Relaxed structures from a DFT study of gaseous BaI; name: barium monoiodide

They can include metastable forms and fragments. An ion may have rearranged or come apart. Learned potentials proposed many of the starting structures.

The neutral form of BaI (1 Ba and 1 I atoms, doublet), relaxed in ωB97X-D3(BJ):
2
pbc="F F F"
Ba -0.209 -0.495 -1.362
I 0.209 0.495 1.362

The cation of BaI (1 Ba and 1 I atoms, charge +1, singlet), relaxed in ωB97X-D3(BJ):
2
pbc="F F F"
Ba -0.204 -0.455 -1.33
I 0.204 0.455 1.33

The anion of BaI (1 Ba and 1 I atoms, charge -1, singlet), relaxed in ωB97X-D3(BJ):
2
pbc="F F F"
Ba -0.178 -0.477 -1.416
I 0.178 0.477 1.416
